Relaxed structures from a DFT study of Si on Al's site next to a vacancy of Al in Al2O3 (R-3c)

They can include metastable forms and reference structures, such as a clean host or a free molecule. Learned potentials proposed many of the starting structures, and made any amorphous part.

A periodic cell (Al74O114Si, charge -2), relaxed in r2SCAN:
189
Lattice="4.7594 10.9914 -4.332 7.1392 -9.6175 -4.332 -11.8986 -1.3739 -4.332" pbc="T T T"
O -0.724 -1.49 -11.916
O 1.648 0.105 -11.903
O -0.912 1.379 -11.866
Al -0.019 0 -11.052
Al 0.007 -2.753 -10.597
Al 2.377 1.373 -10.585
Al -2.367 1.533 -10.603
O -1.65 -5.387 -9.755
O -1.649 -2.852 -9.752
O 3.087 -2.842 -9.813
O -4.032 -1.259 -9.75
O -4.025 1.286 -9.769
O 0.897 4.115 -9.769
O -3.833 -4.109 -9.749
O 0.908 -4.122 -9.744
O 0.725 -1.262 -9.75
O 5.483 -1.262 -9.735
O -1.462 0.028 -9.747
O 3.299 -0.001 -9.748
O 0.738 1.263 -9.732
O 5.481 1.257 -9.744
O 3.1 2.86 -9.739
O -1.643 2.852 -9.601
O -3.849 4.118 -9.601
O -1.65 5.395 -9.601
Al -4.711 -5.495 -8.915
Al -0.002 -5.497 -8.901
Al -2.374 -1.351 -8.923
Al 2.385 -1.385 -8.912
Al 7.138 -1.373 -8.901
Al -4.769 2.744 -8.878
Al 0.007 2.742 -8.878
Al 4.75 2.741 -8.906
Al -2.38 6.879 -8.878
Si -2.381 4.121 -8.634
Al -4.729 -8.283 -8.417
Al -2.376 -4.113 -8.423
Al 2.377 -4.126 -8.443
Al -4.752 -0.002 -8.423
Al -0.001 0.003 -8.419
Al 4.753 -0.016 -8.404
Al 9.524 -0.008 -8.423
Al 2.377 4.129 -8.423
Al -4.766 8.237 -8.423
O -5.492 -6.757 -7.688
O 3.975 -4.166 -7.691
O 8.792 4.012 -7.688
O -0.918 -9.624 -7.577
O -3.094 -8.357 -7.574
O -0.735 -6.76 -7.575
O -3.299 -5.49 -7.597
O 1.464 -5.494 -7.556
O -0.731 -4.235 -7.582
O -3.109 -2.629 -7.584
O 1.632 -2.628 -7.602
O 6.407 -2.644 -7.556
O -5.676 -1.373 -7.571
O -0.923 -1.375 -7.586
O 3.837 -1.384 -7.581
O 8.596 -1.372 -7.582
O -3.098 -0.098 -7.594
O 1.653 -0.104 -7.581
O 6.411 -0.107 -7.575
O -5.471 1.488 -7.581
O 4.022 1.484 -7.577
O 8.793 1.479 -7.597
O 6.207 2.735 -7.574
O -3.25 2.808 -7.62
O 1.446 2.762 -7.581
O -0.808 4.025 -7.62
O 4.025 4.015 -7.571
O -3.084 5.531 -7.62
O -7.869 5.607 -7.586
O 1.633 5.61 -7.594
O -5.676 6.853 -7.594
O -3.116 8.115 -7.581
O -5.499 -4.227 -7.534
O -0.701 1.469 -7.545
O -5.517 3.993 -7.545
O -0.924 6.903 -7.545
Al -2.4 -6.85 -6.738
Al 2.526 -6.812 -6.73
Al 4.736 -2.905 -6.73
Al -4.751 -2.764 -6.72
Al 0.001 -2.747 -6.745
Al 9.518 -2.75 -6.745
Al -7.13 1.378 -6.73
Al -2.369 1.408 -6.748
Al 2.37 1.38 -6.73
Al 7.166 1.38 -6.738
Al -4.737 5.468 -6.748
Al -0.036 5.488 -6.748
Al 4.768 5.511 -6.72
Al -2.382 9.606 -6.73
Al 2.367 -9.604 -6.277
Al -4.905 -5.564 -6.271
Al 0.017 -5.518 -6.258
Al -7.139 -1.376 -6.253
Al -2.38 -1.365 -6.265
Al 2.397 -1.371 -6.277
Al 7.11 -1.379 -6.258
Al -9.526 2.731 -6.277
Al 4.759 2.749 -6.253
Al 7.269 6.778 -6.271
Al 2.371 6.865 -6.265
Al -0.027 2.748 -6.227
Al -4.747 2.77 -6.227
Al -2.368 6.847 -6.227
O -3.844 1.347 -5.481
O 0.754 4.242 -5.481
O 3.101 -8.149 -5.438
O 0.911 -6.875 -5.392
O -1.655 -5.61 -5.418
O 7.885 -5.605 -5.438
O -8.773 -4.028 -5.437
O -4.054 -4.028 -5.415
O 0.714 -4.012 -5.417
O -6.224 -2.74 -5.4
O -1.467 -2.749 -5.42
O 3.29 -2.734 -5.438
O -8.788 -1.493 -5.407
O -4.03 -1.489 -5.418
O 0.729 -1.483 -5.423
O 5.489 -1.475 -5.392
O -6.41 0.11 -5.416
O -1.645 0.1 -5.412
O 3.107 0.119 -5.412
O -8.591 1.371 -5.412
O 0.924 1.377 -5.403
O 5.685 1.38 -5.407
O -6.41 2.632 -5.403
O -1.653 2.625 -5.422
O 3.108 2.638 -5.416
O -4.04 4.24 -5.422
O 5.483 4.223 -5.4
O -1.448 5.5 -5.422
O 3.303 5.498 -5.418
O 5.514 6.747 -5.415
O 0.734 6.769 -5.412
O 3.113 8.348 -5.42
O 0.919 9.617 -5.423
O 5.684 -6.869 -5.297
O 3.107 -5.611 -5.297
O 5.485 -4.008 -5.297
Al 4.735 -8.287 -4.583
Al -2.404 -4.128 -4.591
Al 2.353 -4.08 -4.583
Al -9.51 -0.004 -4.574
Al -4.754 0.01 -4.58
Al 0 0 -4.569
Al 4.757 0.01 -4.574
Al 2.367 4.122 -4.58
Al 4.775 8.226 -4.591
Al -2.381 4.121 -4.366
Al 4.759 -5.496 -4.338
Al 2.33 -6.877 -4.085
Al -4.763 -2.75 -4.087
Al -0.011 -2.749 -4.091
Al 4.777 -2.702 -4.085
Al -7.124 1.377 -4.072
Al -2.376 1.374 -4.111
Al 2.368 1.386 -4.072
Al -0.003 5.499 -4.111
Al 4.761 5.494 -4.087
O 3.837 -4.125 -3.356
O -3.141 2.777 -3.359
O -0.836 4.135 -3.359
O -0.93 -4.125 -3.252
O -3.109 -2.86 -3.254
O 1.643 -2.86 -3.265
O -0.728 -1.263 -3.25
O -3.301 -0.02 -3.27
O 1.666 5.395 -3.27
O 1.649 -5.396 -3.202
O -5.497 -1.264 -3.249
O 4.023 -1.248 -3.242
O 1.46 -0.004 -3.243
O -5.48 1.267 -3.249
O -0.735 1.268 -3.224
O 4.033 1.27 -3.245
O 1.641 2.864 -3.249
O 3.842 4.116 -3.249
Al -2.382 -1.373 -2.413
Al 2.371 -1.401 -2.406
Al -0.125 2.846 -2.398
Al 0.009 0.026 -1.926
O 0.925 -1.376 -1.086
O -1.643 -0.123 -1.085
O 0.737 1.479 -1.06
